Relaxed structures from a DFT study of gaseous PO(OH)2; name: dihydroxooxophosphorus

They can include metastable forms and fragments. An ion may have rearranged or come apart. Learned potentials proposed many of the starting structures.

The neutral form of PO(OH)2 (2 H, 3 O and 1 P atoms, doublet), relaxed in ωB97X-D3(BJ):
6
pbc="F F F"
P -0.132 0.422 0.169
O -1.542 0.451 -0.257
O 0.328 -0.805 1.099
H -0.35 -1.019 1.751
O 0.974 0.236 -0.981
H 0.723 0.714 -1.781

The cation of PO(OH)2 (2 H, 3 O and 1 P atoms, charge +1, singlet), relaxed in ωB97X-D3(BJ):
6
pbc="F F F"
P -0.249 0.046 -0.054
O -1.625 0.313 -0.343
O 0.334 -0.639 1.175
H -0.272 -0.942 1.878
O 0.97 0.381 -0.902
H 0.841 0.841 -1.753

The anion of PO(OH)2 (2 H, 3 O and 1 P atoms, charge -1, singlet), relaxed in ωB97X-D3(BJ):
6
pbc="F F F"
P -0.029 0.805 0.384
O -1.405 0.484 -0.19
O 0.316 -0.589 1.298
H -0.344 -1.231 1.001
O 1.001 0.522 -0.938
H 0.461 0.009 -1.555
